Relaxed point defects in MgZrO3 (R-3)

Each is one defect in a periodic cell, named by the atoms that it adds and removes. Nearby atoms may have rearranged, and its site needn't be the most stable one. Unless it was free, the lattice is the bulk crystal's, which may come from another functional.

O in place of one Zr atom (Mg16O49Zr15, charge +1, atomic moments summing to 0.8 μB), loosely relaxed in r2SCAN:
80
Lattice="-5.3354 -9.2412 0 -10.6708 0 0 -5.3354 -3.0804 -9.415" pbc="T T T"
Mg -16 -9.237 -9.156
Mg -10.721 -9.191 -9.172
Mg -8.041 -4.773 -9.183
Mg -13.242 -4.558 -9.187
O -14.818 -10.837 -8.294
O -9.414 -10.483 -8.301
O -17.888 -9.414 -8.269
O -9.888 -7.516 -8.262
O -15.205 -7.428 -8.253
O -12.541 -9.437 -8.218
O -12.303 -6.153 -8.245
O -6.969 -6.24 -8.187
O -9.886 -4.743 -8.243
O -15.542 -4.524 -8.249
O -12.543 -2.929 -8.214
O -6.834 -3.292 -8.144
O -5.493 -3.344 -7.907
Zr -8.087 -7.812 -7.406
Zr -13.338 -7.683 -7.421
Zr -10.64 -3.019 -7.423
Zr -18.777 -10.944 -6.655
Zr -16.104 -6.23 -6.676
Zr -10.684 -6.121 -6.727
Zr -13.2 -10.736 -6.641
O -14.2 -6.324 -5.956
O -9.025 -3.049 -5.95
O -16.826 -10.949 -5.921
O -14.118 -9.106 -5.905
O -8.783 -9.123 -5.875
O -17.074 -7.739 -5.893
O -11.766 -7.653 -5.917
O -8.857 -6.363 -5.895
O -11.432 -4.454 -5.892
O -11.533 -10.85 -5.683
O -14.34 -3.127 -5.735
O -6.247 -4.672 -5.538
Mg -16.012 -9.284 -4.995
Mg -10.665 -9.191 -4.962
Mg -13.321 -4.654 -4.996
Mg -8.171 -4.618 -4.962
Mg -5.323 -3.05 -4.529
Mg -13.351 -7.69 -4.414
Mg -8.011 -7.725 -4.422
Mg -10.698 -3.052 -4.419
O -7.218 -5.974 -3.569
O -12.264 -9.158 -3.465
O -6.928 -9.245 -3.505
O -15.234 -7.846 -3.525
O -9.844 -7.84 -3.493
O -12.534 -5.997 -3.546
O -9.634 -4.587 -3.508
O -4.263 -4.63 -3.496
O -12.52 -3.238 -3.49
O -7.264 -3.194 -3.466
O -9.863 -1.359 -3.521
O -4.526 -1.342 -3.471
Zr -10.68 -6.155 -2.738
Zr -5.335 -6.142 -2.739
Zr -7.986 -1.458 -2.745
Zr -2.657 -1.545 -2.745
Zr -16.021 -9.234 -1.98
Zr -10.622 -9.236 -1.967
Zr -13.357 -4.62 -2.016
Zr -8.025 -4.508 -1.987
O -14.43 -6.151 -1.25
O -14.158 -9.386 -1.169
O -11.413 -7.534 -1.188
O -6.153 -7.548 -1.18
O -9.083 -6.074 -1.214
O -11.499 -4.813 -1.194
O -6.181 -4.779 -1.193
O -3.473 -2.933 -1.203
O -11.746 -1.554 -1.198
O -6.4 -1.515 -1.202
O -8.755 -9.392 -1.145
O -8.831 -2.861 -1.127
Mg -13.287 -7.683 -0.355
Mg -8.055 -7.582 -0.41
Mg -10.751 -3.14 -0.377
Mg -5.348 -3.075 -0.322

O in place of one Zr atom (Mg16O49Zr15, charge -1, atomic moments summing to 0.9 μB), loosely relaxed in r2SCAN:
80
Lattice="-5.3354 -9.2412 0 -10.6708 0 0 -5.3354 -3.0804 -9.415" pbc="T T T"
Mg -8.035 -4.729 -9.171
Mg -13.312 -4.569 -9.161
Mg -15.992 -9.227 -9.13
Mg -10.702 -9.205 -9.141
O -5.489 -3.269 -8.636
O -14.831 -10.856 -8.289
O -9.475 -10.554 -8.284
O -15.187 -7.439 -8.281
O -15.474 -4.542 -8.325
O -17.843 -9.393 -8.25
O -12.542 -9.413 -8.221
O -9.849 -7.52 -8.229
O -12.316 -6.168 -8.228
O -6.977 -6.216 -8.215
O -9.892 -4.739 -8.227
O -6.865 -3.214 -8.235
O -12.538 -2.935 -8.207
Zr -7.998 -7.794 -7.376
Zr -13.399 -7.691 -7.388
Zr -10.642 -3.004 -7.384
Zr -18.827 -10.946 -6.68
Zr -13.123 -10.8 -6.689
Zr -10.668 -6.139 -6.724
Zr -16.123 -5.988 -6.676
O -16.845 -10.946 -5.91
O -14.089 -9.151 -5.903
O -8.768 -9.131 -5.859
O -17.065 -7.64 -5.886
O -11.758 -7.641 -5.886
O -8.851 -6.35 -5.859
O -14.207 -6.307 -5.927
O -11.422 -4.465 -5.874
O -9.014 -3.044 -5.927
O -11.497 -10.811 -5.687
O -14.309 -3.135 -5.71
O -6.232 -4.594 -5.636
Mg -16.018 -9.247 -5.004
Mg -13.308 -4.669 -4.973
Mg -10.657 -9.176 -4.947
Mg -8.078 -4.633 -4.947
Mg -5.347 -3.088 -4.593
Mg -13.361 -7.705 -4.398
Mg -7.998 -7.702 -4.393
Mg -10.685 -3.059 -4.404
O -6.925 -9.245 -3.494
O -15.233 -7.862 -3.493
O -9.865 -7.844 -3.485
O -12.542 -6.012 -3.52
O -9.63 -4.605 -3.498
O -4.27 -4.65 -3.476
O -12.525 -3.26 -3.486
O -7.253 -3.221 -3.459
O -9.875 -1.362 -3.501
O -4.538 -1.35 -3.465
O -12.269 -9.175 -3.445
O -7.275 -6.024 -3.422
Zr -2.662 -1.553 -2.764
Zr -10.686 -6.155 -2.714
Zr -5.371 -6.167 -2.739
Zr -8.002 -1.495 -2.742
Zr -10.64 -9.253 -1.958
Zr -13.384 -4.623 -1.992
Zr -8.019 -4.559 -1.966
Zr -16.026 -9.25 -1.902
O -11.772 -1.611 -1.255
O -14.132 -9.381 -1.186
O -8.766 -9.401 -1.174
O -11.429 -7.547 -1.175
O -6.16 -7.537 -1.177
O -14.434 -6.156 -1.216
O -9.107 -6.094 -1.172
O -11.511 -4.807 -1.198
O -6.165 -4.771 -1.177
O -8.829 -2.87 -1.164
O -3.495 -2.928 -1.197
O -6.415 -1.522 -1.179
Mg -8.046 -7.622 -0.375
Mg -13.306 -7.674 -0.314
Mg -10.731 -3.135 -0.345
Mg -5.358 -3.075 -0.294

O in place of one Zr atom (Mg16O49Zr15, charge -3, atomic moments summing to 0.9 μB), loosely relaxed in r2SCAN:
80
Lattice="-5.3354 -9.2412 0 -10.6708 0 0 -5.3354 -3.0804 -9.415" pbc="T T T"
Mg -8.06 -4.72 -9.187
Mg -15.977 -9.276 -9.126
Mg -10.66 -9.212 -9.098
Mg -13.357 -4.618 -9.099
O -5.815 -3.053 -8.623
O -7.22 -2.945 -8.423
O -14.88 -10.85 -8.285
O -9.475 -10.552 -8.292
O -17.778 -9.369 -8.252
O -15.185 -7.649 -8.263
O -15.109 -5.008 -8.298
O -12.54 -9.386 -8.199
O -9.783 -7.498 -8.225
O -12.268 -6.222 -8.232
O -6.962 -6.167 -8.225
O -9.902 -4.714 -8.227
O -12.534 -2.94 -8.221
Zr -7.89 -7.786 -7.351
Zr -13.425 -7.688 -7.371
Zr -10.687 -2.983 -7.348
Zr -18.949 -10.94 -6.775
Zr -16.033 -5.85 -6.761
Zr -13.138 -10.796 -6.682
Zr -10.637 -6.166 -6.74
O -16.872 -10.948 -5.895
O -14.082 -9.158 -5.868
O -17.036 -7.615 -5.886
O -11.725 -7.647 -5.862
O -14.185 -6.35 -5.856
O -11.42 -4.49 -5.871
O -9.032 -3.022 -5.892
O -8.748 -9.112 -5.843
O -8.838 -6.331 -5.846
O -11.495 -10.787 -5.703
O -6.258 -4.496 -5.723
O -14.318 -3.143 -5.702
Mg -16.031 -9.233 -4.977
Mg -10.639 -9.167 -4.955
Mg -13.301 -4.664 -4.971
Mg -8.062 -4.623 -4.967
Mg -5.351 -3.072 -4.613
Mg -13.352 -7.709 -4.397
Mg -7.981 -7.684 -4.41
Mg -10.69 -3.055 -4.403
O -6.926 -9.213 -3.454
O -15.204 -7.892 -3.452
O -9.869 -7.842 -3.492
O -12.533 -6.009 -3.507
O -7.232 -6.002 -3.465
O -9.618 -4.618 -3.514
O -4.26 -4.648 -3.482
O -12.518 -3.262 -3.477
O -7.244 -3.212 -3.474
O -9.912 -1.376 -3.458
O -4.549 -1.354 -3.48
O -12.283 -9.195 -3.439
Zr -5.333 -6.19 -2.755
Zr -2.664 -1.536 -2.795
Zr -10.674 -6.152 -2.716
Zr -8.046 -1.515 -2.725
Zr -10.68 -9.267 -1.966
Zr -13.364 -4.603 -1.983
Zr -7.972 -4.598 -1.989
Zr -16.056 -9.248 -1.768
O -14.145 -9.396 -1.162
O -8.796 -9.408 -1.234
O -11.448 -7.549 -1.186
O -6.191 -7.482 -1.211
O -14.414 -6.151 -1.244
O -9.084 -6.131 -1.207
O -11.488 -4.796 -1.207
O -6.133 -4.77 -1.176
O -8.804 -2.927 -1.238
O -3.514 -2.92 -1.217
O -11.799 -1.628 -1.23
O -6.428 -1.534 -1.17
Mg -13.332 -7.653 -0.271
Mg -8.056 -7.653 -0.343
Mg -10.647 -3.138 -0.273
Mg -5.357 -3.077 -0.283

O in place of one Zr atom (Mg16O49Zr15, charge -5, atomic moments summing to 0.9 μB), loosely relaxed in r2SCAN:
80
Lattice="-5.3354 -9.2412 0 -10.6708 0 0 -5.3354 -3.0804 -9.415" pbc="T T T"
Mg -10.65 -9.26 -9.204
Mg -15.998 -9.209 -9.157
Mg -13.355 -4.618 -9.12
Mg -7.974 -4.583 -9.098
O -9.517 -10.631 -8.352
O -7.364 -2.867 -8.405
O -15.001 -10.743 -8.31
O -12.498 -9.388 -8.261
O -17.841 -9.329 -8.348
O -15.2 -7.585 -8.261
O -9.793 -7.498 -8.293
O -12.266 -6.244 -8.283
O -6.943 -6.194 -8.311
O -15.098 -4.927 -8.288
O -12.542 -2.928 -8.268
O -9.93 -4.692 -8.247
Zr -13.433 -7.769 -7.376
Zr -7.91 -7.749 -7.398
Zr -10.676 -2.926 -7.382
Zr -12.996 -11.012 -6.809
Zr -18.994 -10.939 -6.829
Zr -10.686 -6.138 -6.789
Zr -16.021 -5.809 -6.789
O -6.732 -4.193 -6.409
O -17.06 -7.639 -5.958
O -16.925 -10.917 -5.949
O -14.057 -9.176 -5.942
O -8.769 -9.108 -5.9
O -11.695 -7.65 -5.883
O -14.095 -6.352 -5.916
O -8.867 -6.332 -5.89
O -11.441 -4.489 -5.875
O -9.128 -2.974 -5.881
O -11.402 -10.791 -5.719
O -14.295 -3.156 -5.719
Mg -15.993 -9.231 -5.133
Mg -10.632 -9.16 -4.992
Mg -8.097 -4.625 -5.013
O -5.585 -5.122 -4.887
Mg -13.294 -4.654 -4.928
Mg -5.312 -3.091 -4.644
Mg -13.331 -7.707 -4.462
Mg -7.985 -7.705 -4.454
Mg -10.679 -3.021 -4.447
O -15.208 -7.798 -3.567
O -7.23 -3.238 -3.551
O -9.862 -1.322 -3.554
O -12.272 -9.196 -3.483
O -6.919 -9.228 -3.538
O -9.873 -7.835 -3.532
O -12.516 -6.006 -3.503
O -9.618 -4.587 -3.535
O -4.508 -1.34 -3.483
O -7.371 -6.062 -3.411
O -12.41 -3.216 -3.419
O -4.037 -4.438 -3.307
Zr -5.326 -6.009 -2.971
Zr -8.016 -1.529 -2.782
Zr -2.633 -1.537 -2.754
Zr -10.665 -6.135 -2.748
Zr -10.664 -9.243 -2.001
Zr -16.01 -9.132 -1.991
Zr -7.984 -4.623 -2
Zr -13.318 -4.587 -1.856
O -14.128 -9.377 -1.258
O -8.801 -9.358 -1.276
O -6.156 -7.458 -1.294
O -14.405 -6.164 -1.292
O -6.094 -4.726 -1.292
O -8.79 -2.9 -1.276
O -11.461 -7.526 -1.238
O -9.082 -6.127 -1.195
O -11.379 -4.754 -1.224
O -11.706 -1.472 -1.236
O -6.406 -1.532 -1.219
O -3.42 -2.846 -1.14
Mg -13.35 -7.669 -0.316
Mg -8.015 -7.672 -0.321
Mg -5.322 -3.055 -0.305
Mg -10.619 -3.037 -0.289

O in place of one Zr atom (Mg16O49Zr15, charge +3, atomic moments summing to 4.2 μB), loosely relaxed in r2SCAN:
80
Lattice="-5.3354 -9.2412 0 -10.6708 0 0 -5.3354 -3.0804 -9.415" pbc="T T T"
Mg -16.004 -9.22 -9.152
Mg -10.725 -9.188 -9.168
Mg -8.032 -4.785 -9.176
Mg -13.256 -4.56 -9.191
O -14.8 -10.843 -8.262
O -9.405 -10.455 -8.266
O -9.898 -7.512 -8.264
O -15.206 -7.426 -8.257
O -12.303 -6.135 -8.251
O -9.874 -4.764 -8.252
O -17.886 -9.432 -8.213
O -12.536 -9.449 -8.2
O -6.958 -6.242 -8.197
O -15.5 -4.502 -8.199
O -12.568 -2.936 -8.175
O -6.823 -3.314 -8.066
O -5.462 -3.288 -8.04
Zr -8.098 -7.768 -7.416
Zr -13.332 -7.662 -7.45
Zr -10.642 -3.076 -7.45
Zr -18.672 -10.843 -6.666
Zr -13.33 -10.706 -6.694
Zr -16.107 -6.241 -6.686
Zr -10.677 -6.135 -6.733
O -14.191 -6.328 -5.966
O -9.039 -3.055 -5.962
O -16.791 -10.916 -5.944
O -14.151 -9.104 -5.91
O -8.769 -9.121 -5.87
O -17.08 -7.729 -5.887
O -11.775 -7.651 -5.93
O -8.847 -6.366 -5.908
O -11.434 -4.442 -5.92
O -11.505 -10.835 -5.637
O -6.217 -4.642 -5.553
O -14.307 -3.102 -5.604
Mg -16.02 -9.256 -4.969
Mg -10.618 -9.115 -4.962
Mg -13.292 -4.746 -4.999
Mg -8.162 -4.629 -4.982
Mg -13.36 -7.701 -4.425
Mg -7.998 -7.713 -4.417
Mg -10.687 -3.053 -4.439
Mg -5.349 -3.087 -4.371
O -12.244 -9.237 -3.567
O -7.218 -5.956 -3.58
O -12.599 -3.227 -3.609
O -6.928 -9.238 -3.5
O -15.226 -7.86 -3.515
O -9.854 -7.842 -3.501
O -12.537 -6.012 -3.548
O -4.276 -4.661 -3.496
O -9.634 -4.593 -3.523
O -7.251 -3.187 -3.477
O -9.881 -1.368 -3.52
O -4.524 -1.354 -3.464
Zr -10.678 -6.151 -2.736
Zr -5.357 -6.177 -2.724
Zr -8.019 -1.477 -2.727
Zr -2.662 -1.523 -2.727
Zr -16.021 -9.233 -1.966
Zr -10.616 -9.242 -1.963
Zr -13.392 -4.648 -2.011
Zr -8.027 -4.522 -1.988
O -14.145 -9.375 -1.179
O -11.43 -7.549 -1.181
O -6.152 -7.55 -1.169
O -14.434 -6.15 -1.224
O -9.093 -6.074 -1.203
O -11.516 -4.808 -1.219
O -6.185 -4.783 -1.199
O -3.468 -2.942 -1.217
O -11.751 -1.563 -1.193
O -6.404 -1.501 -1.199
O -8.766 -9.398 -1.143
O -8.83 -2.866 -1.141
Mg -8.052 -7.586 -0.426
Mg -10.742 -3.151 -0.393
Mg -13.303 -7.688 -0.348
Mg -5.352 -3.078 -0.335

Mg in place of one O atom (Mg17O47Zr16, charge +2), loosely relaxed in r2SCAN:
80
Lattice="-5.3354 -9.2412 0 -10.6708 0 0 -5.3354 -3.0804 -9.415" pbc="T T T"
Mg -16.006 -9.216 -9.105
Mg -10.672 -9.244 -9.113
Mg -8.028 -4.598 -9.108
O -9.6 -10.808 -8.219
O -14.947 -10.735 -8.217
O -17.921 -9.411 -8.214
O -12.534 -9.401 -8.228
O -15.179 -7.503 -8.201
O -9.894 -7.498 -8.206
O -6.898 -6.138 -8.193
O -12.375 -6.025 -8.184
O -15.051 -4.738 -8.191
O -9.915 -4.746 -8.202
O -12.583 -3.047 -8.202
O -7.26 -2.897 -8.213
Zr -5.374 -3.081 -7.479
Zr -10.654 -3.012 -7.452
Zr -13.308 -7.735 -7.449
Zr -8.009 -7.674 -7.425
Mg -13.341 -4.584 -7.059
Zr -13.337 -10.775 -6.702
Zr -18.718 -10.71 -6.689
Zr -16.021 -6.201 -6.669
Zr -10.619 -6.147 -6.68
O -16.868 -10.964 -5.912
O -11.463 -10.952 -5.925
O -14.129 -9.038 -5.931
O -8.824 -9.046 -5.906
O -17.095 -7.709 -5.907
O -11.751 -7.649 -5.923
O -8.782 -6.302 -5.905
O -14.084 -6.159 -5.928
O -11.612 -4.486 -5.926
O -6.073 -4.457 -5.923
O -9.117 -3.067 -5.922
Mg -16.023 -9.248 -5.021
Mg -10.684 -9.226 -5.026
Mg -7.994 -4.61 -5.019
Mg -13.309 -4.656 -4.614
Mg -13.338 -7.687 -4.409
Mg -8.011 -7.695 -4.384
Mg -10.701 -3.081 -4.412
Mg -5.359 -3.085 -4.401
O -12.256 -9.249 -3.599
O -15.239 -7.802 -3.564
O -9.639 -4.66 -3.558
O -7.24 -3.242 -3.598
O -9.883 -1.357 -3.6
O -4.487 -1.389 -3.569
O -6.945 -9.268 -3.522
O -9.903 -7.833 -3.518
O -7.18 -5.983 -3.524
O -12.574 -6.036 -3.391
O -4.263 -4.576 -3.415
O -12.509 -3.26 -3.395
Zr -8.018 -1.532 -2.875
Zr -10.675 -6.159 -2.671
Zr -5.338 -6.147 -2.682
Zr -2.671 -1.539 -2.683
Zr -16.013 -9.232 -2.036
Zr -10.678 -9.241 -2.034
Zr -8.011 -4.614 -2.032
Zr -13.344 -4.618 -1.819
O -14.118 -9.381 -1.302
O -8.836 -2.904 -1.3
O -6.411 -1.572 -1.306
O -8.838 -9.405 -1.195
O -11.45 -7.591 -1.152
O -6.121 -7.556 -1.198
O -9.074 -6.125 -1.19
O -6.189 -4.761 -1.156
O -14.437 -6.151 -1.12
O -11.473 -4.791 -1.105
O -3.451 -2.906 -1.11
O -11.719 -1.486 -1.147
Mg -13.353 -7.726 -0.305
Mg -8.012 -7.693 -0.322
Mg -10.652 -3.066 -0.298
Mg -5.351 -3.053 -0.303
Mg -8.001 -1.54 -0.07

Mg in place of one O atom (Mg17O47Zr16, charge +4), loosely relaxed in r2SCAN:
80
Lattice="-5.3354 -9.2412 0 -10.6708 0 0 -5.3354 -3.0804 -9.415" pbc="T T T"
Mg -8.08 -4.597 -9.161
Mg -15.958 -9.189 -9.101
Mg -10.666 -9.231 -9.103
O -7.343 -2.915 -8.262
O -9.6 -10.844 -8.162
O -14.945 -10.721 -8.172
O -12.524 -9.434 -8.204
O -17.874 -9.321 -8.224
O -15.161 -7.459 -8.186
O -9.872 -7.477 -8.186
O -12.337 -6.071 -8.218
O -6.85 -6.014 -8.161
O -9.94 -4.744 -8.193
O -14.983 -4.664 -8.097
O -12.651 -3.056 -8.082
Zr -5.539 -3.076 -7.571
Zr -13.282 -7.758 -7.467
Zr -7.98 -7.524 -7.423
Zr -10.645 -3.013 -7.436
Mg -13.238 -4.723 -7.11
Zr -18.622 -10.515 -6.869
Zr -13.371 -10.75 -6.664
Zr -15.962 -6.172 -6.652
Zr -10.62 -6.159 -6.67
O -11.416 -11 -5.993
O -16.899 -10.955 -5.915
O -14.138 -9.018 -5.93
O -8.803 -8.994 -5.942
O -17.081 -7.665 -5.92
O -11.753 -7.659 -5.929
O -8.766 -6.261 -5.915
O -14.033 -6.116 -5.912
O -11.67 -4.498 -5.905
O -5.926 -4.367 -5.904
O -9.14 -3.071 -5.92
Mg -10.656 -9.237 -5.052
Mg -16.042 -9.23 -5.016
Mg -8.024 -4.602 -4.987
Mg -13.199 -4.85 -4.552
Mg -13.332 -7.753 -4.383
Mg -8.009 -7.688 -4.375
Mg -10.714 -3.08 -4.391
Mg -5.458 -3.11 -4.271
O -12.246 -9.315 -3.638
O -15.247 -7.803 -3.565
O -7.3 -3.248 -3.594
O -9.903 -1.352 -3.615
O -4.466 -1.443 -3.645
O -6.955 -9.263 -3.532
O -9.906 -7.852 -3.528
O -7.179 -5.966 -3.526
O -9.661 -4.677 -3.548
O -4.243 -4.6 -3.47
O -12.547 -3.302 -3.445
O -12.574 -6.148 -3.303
Zr -8.057 -1.533 -2.856
Zr -5.342 -6.148 -2.678
Zr -2.669 -1.555 -2.716
Zr -10.657 -6.186 -2.645
Zr -10.686 -9.27 -2.056
Zr -16.043 -9.228 -2.051
Zr -8.02 -4.609 -2.012
Zr -13.35 -4.618 -1.804
O -14.137 -9.377 -1.31
O -8.855 -2.901 -1.282
O -6.43 -1.575 -1.304
O -8.842 -9.425 -1.235
O -6.117 -7.562 -1.173
O -9.078 -6.126 -1.162
O -6.19 -4.763 -1.157
O -11.722 -1.495 -1.156
O -11.43 -7.643 -1.111
O -14.448 -6.145 -1.097
O -11.487 -4.794 -1.082
O -3.464 -2.912 -1.116
Mg -13.364 -7.73 -0.433
Mg -8.027 -7.702 -0.34
Mg -10.667 -3.07 -0.315
Mg -5.374 -3.052 -0.3
Mg -8.031 -1.518 -0.076

Mg in place of one O atom (Mg17O47Zr16, charge +3, atomic moments summing to 0.4 μB), loosely relaxed in r2SCAN:
80
Lattice="-5.3354 -9.2412 0 -10.6708 0 0 -5.3354 -3.0804 -9.415" pbc="T T T"
Mg -15.987 -9.208 -9.098
Mg -10.669 -9.236 -9.112
Mg -8.049 -4.602 -9.133
O -9.603 -10.824 -8.207
O -14.934 -10.734 -8.197
O -17.908 -9.397 -8.2
O -12.527 -9.417 -8.214
O -15.17 -7.487 -8.189
O -9.885 -7.489 -8.195
O -6.877 -6.088 -8.178
O -12.358 -6.041 -8.198
O -15.027 -4.707 -8.15
O -9.924 -4.745 -8.198
O -12.608 -3.055 -8.165
O -7.279 -2.909 -8.241
Zr -13.292 -7.743 -7.46
Zr -5.451 -3.068 -7.51
Zr -7.995 -7.615 -7.425
Zr -10.649 -3.013 -7.449
Mg -13.297 -4.642 -7.085
Zr -18.689 -10.643 -6.758
Zr -13.354 -10.759 -6.682
Zr -15.997 -6.191 -6.66
Zr -10.617 -6.15 -6.675
O -11.436 -10.979 -5.953
O -16.88 -10.961 -5.919
O -14.13 -9.029 -5.929
O -8.813 -9.029 -5.922
O -17.088 -7.692 -5.913
O -11.751 -7.652 -5.926
O -8.773 -6.289 -5.912
O -14.059 -6.13 -5.922
O -11.644 -4.49 -5.921
O -6.011 -4.419 -5.909
O -9.125 -3.069 -5.926
Mg -16.033 -9.24 -5.019
Mg -10.671 -9.228 -5.034
Mg -7.999 -4.608 -5.011
Mg -13.253 -4.751 -4.587
Mg -13.335 -7.713 -4.396
Mg -8.009 -7.689 -4.38
Mg -10.705 -3.082 -4.404
Mg -5.418 -3.092 -4.33
O -12.252 -9.278 -3.617
O -15.244 -7.8 -3.567
O -9.648 -4.668 -3.554
O -7.273 -3.241 -3.596
O -9.895 -1.354 -3.609
O -4.48 -1.413 -3.6
O -6.95 -9.265 -3.528
O -9.903 -7.84 -3.523
O -7.179 -5.973 -3.527
O -12.572 -6.085 -3.352
O -4.254 -4.582 -3.449
O -12.527 -3.279 -3.423
Zr -8.04 -1.528 -2.865
Zr -10.665 -6.17 -2.657
Zr -5.339 -6.143 -2.683
Zr -2.668 -1.547 -2.699
Zr -10.682 -9.251 -2.043
Zr -16.029 -9.227 -2.044
Zr -8.017 -4.61 -2.024
Zr -13.344 -4.616 -1.813
O -14.128 -9.376 -1.308
O -8.846 -2.901 -1.291
O -6.42 -1.572 -1.307
O -8.839 -9.414 -1.212
O -6.121 -7.554 -1.19
O -9.077 -6.123 -1.174
O -6.19 -4.758 -1.158
O -11.72 -1.49 -1.151
O -11.439 -7.613 -1.128
O -14.441 -6.144 -1.111
O -11.483 -4.795 -1.087
O -3.459 -2.907 -1.113
Mg -13.36 -7.727 -0.351
Mg -8.018 -7.696 -0.332
Mg -10.657 -3.067 -0.303
Mg -5.364 -3.051 -0.301
Mg -8.015 -1.527 -0.076

Mg in place of one O atom (Mg17O47Zr16, charge +1, atomic moments summing to 0.6 μB), loosely relaxed in r2SCAN:
80
Lattice="-5.3354 -9.2412 0 -10.6708 0 0 -5.3354 -3.0804 -9.415" pbc="T T T"
Mg -10.69 -9.255 -9.118
Mg -15.985 -9.228 -9.113
Mg -8.027 -4.579 -9.115
O -14.948 -10.754 -8.214
O -9.609 -10.813 -8.21
O -17.876 -9.5 -8.238
O -12.547 -9.393 -8.223
O -15.17 -7.505 -8.196
O -9.986 -7.492 -8.211
O -6.846 -6.06 -8.197
O -12.386 -6.013 -8.177
O -15.027 -4.733 -8.182
O -9.916 -4.738 -8.195
O -12.594 -3.076 -8.194
O -7.254 -2.888 -8.214
Zr -8.008 -7.678 -7.604
Zr -5.371 -3.097 -7.473
Zr -13.303 -7.714 -7.433
Zr -10.675 -3.022 -7.435
Mg -13.342 -4.587 -7.012
Zr -13.335 -10.777 -6.701
Zr -18.709 -10.671 -6.689
Zr -16.04 -6.21 -6.662
Zr -10.605 -6.152 -6.669
O -8.858 -9.025 -5.962
O -17.088 -7.748 -5.969
O -8.752 -6.282 -5.963
O -16.869 -10.976 -5.89
O -11.463 -10.954 -5.922
O -14.126 -9.044 -5.928
O -11.76 -7.641 -5.898
O -14.094 -6.159 -5.901
O -11.616 -4.494 -5.897
O -6.059 -4.451 -5.9
O -9.116 -3.063 -5.92
Mg -16.026 -9.252 -5.033
Mg -10.686 -9.222 -5.036
Mg -7.99 -4.612 -5.031
Mg -8.011 -7.694 -4.473
Mg -13.307 -4.666 -4.521
Mg -13.341 -7.687 -4.401
Mg -10.699 -3.086 -4.402
Mg -5.359 -3.083 -4.392
O -12.258 -9.256 -3.597
O -15.252 -7.805 -3.582
O -9.629 -4.671 -3.576
O -7.243 -3.237 -3.599
O -9.88 -1.354 -3.599
O -4.483 -1.378 -3.588
O -6.955 -9.273 -3.542
O -9.896 -7.828 -3.54
O -7.172 -5.985 -3.548
O -4.279 -4.545 -3.372
O -12.592 -6.071 -3.34
O -12.473 -3.268 -3.347
Zr -8.018 -1.532 -2.859
Zr -10.694 -6.154 -2.682
Zr -5.318 -6.132 -2.692
Zr -2.667 -1.57 -2.691
Zr -16.032 -9.215 -2.049
Zr -10.659 -9.234 -2.049
Zr -8.014 -4.628 -2.046
Zr -13.34 -4.615 -1.648
O -14.136 -9.385 -1.298
O -8.822 -2.912 -1.294
O -6.409 -1.551 -1.302
O -8.825 -9.386 -1.204
O -11.443 -7.599 -1.16
O -6.143 -7.553 -1.202
O -9.061 -6.142 -1.199
O -6.198 -4.761 -1.164
O -11.714 -1.477 -1.156
O -14.475 -6.214 -1.126
O -11.389 -4.791 -1.112
O -3.496 -2.835 -1.117
Mg -13.351 -7.74 -0.3
Mg -8.014 -7.692 -0.326
Mg -10.636 -3.055 -0.293
Mg -5.376 -3.043 -0.292
Mg -8.001 -1.534 -0.055

Mg in place of one Zr atom (Mg17O48Zr15, charge -1, atomic moments summing to 0.8 μB), loosely relaxed in r2SCAN:
80
Lattice="-5.3354 -9.2412 0 -10.6708 0 0 -5.3354 -3.0804 -9.415" pbc="T T T"
Mg -10.657 -9.275 -9.099
Mg -16.006 -9.239 -9.119
Mg -13.37 -4.614 -9.103
Mg -7.983 -4.597 -9.101
O -14.935 -10.789 -8.244
O -9.593 -10.798 -8.231
O -17.877 -9.391 -8.242
O -12.541 -9.382 -8.239
O -15.197 -7.541 -8.244
O -9.84 -7.541 -8.227
O -12.28 -6.189 -8.228
O -6.945 -6.174 -8.241
O -15.223 -4.779 -8.238
O -9.893 -4.749 -8.225
O -12.528 -2.926 -8.24
O -7.185 -2.918 -8.235
Zr -13.372 -7.72 -7.407
Zr -7.967 -7.724 -7.406
Mg -5.326 -3.079 -7.385
Zr -10.673 -3.035 -7.406
Zr -18.785 -10.86 -6.721
Zr -13.216 -10.837 -6.73
Zr -10.669 -6.161 -6.722
Zr -16.023 -6.026 -6.727
O -16.857 -10.948 -5.912
O -11.427 -10.891 -5.872
O -14.102 -9.128 -5.914
O -8.776 -9.103 -5.89
O -17.057 -7.651 -5.913
O -11.739 -7.674 -5.888
O -14.17 -6.333 -5.892
O -8.827 -6.329 -5.887
O -11.449 -4.48 -5.89
O -6.196 -4.452 -5.863
O -14.391 -3.133 -5.862
O -9.07 -3.047 -5.896
Mg -16.007 -9.243 -5.043
Mg -10.662 -9.223 -4.997
Mg -13.329 -4.634 -5
Mg -8.024 -4.623 -5
Mg -5.335 -3.078 -4.507
Mg -13.343 -7.709 -4.421
Mg -7.994 -7.698 -4.421
Mg -10.679 -3.073 -4.422
O -12.268 -9.241 -3.505
O -6.929 -9.247 -3.515
O -15.218 -7.857 -3.515
O -9.876 -7.851 -3.516
O -12.532 -6.002 -3.519
O -7.202 -6.003 -3.504
O -9.604 -4.628 -3.518
O -4.265 -4.637 -3.508
O -12.54 -3.238 -3.502
O -7.217 -3.226 -3.513
O -9.866 -1.377 -3.518
O -4.523 -1.375 -3.507
Zr -10.672 -6.159 -2.72
Zr -5.333 -6.159 -2.72
Zr -8.003 -1.539 -2.721
Zr -2.667 -1.54 -2.722
Zr -16.005 -9.245 -1.979
Zr -10.67 -9.248 -1.989
Zr -13.342 -4.62 -1.988
Zr -7.999 -4.62 -1.991
O -14.141 -9.394 -1.198
O -8.808 -9.402 -1.197
O -11.457 -7.551 -1.198
O -6.131 -7.552 -1.194
O -14.41 -6.156 -1.2
O -9.073 -6.149 -1.2
O -11.479 -4.784 -1.198
O -6.143 -4.786 -1.191
O -8.794 -2.925 -1.206
O -3.458 -2.928 -1.195
O -11.741 -1.536 -1.199
O -6.408 -1.533 -1.193
Mg -13.338 -7.696 -0.283
Mg -8.004 -7.705 -0.284
Mg -10.666 -3.079 -0.287
Mg -5.334 -3.082 -0.291
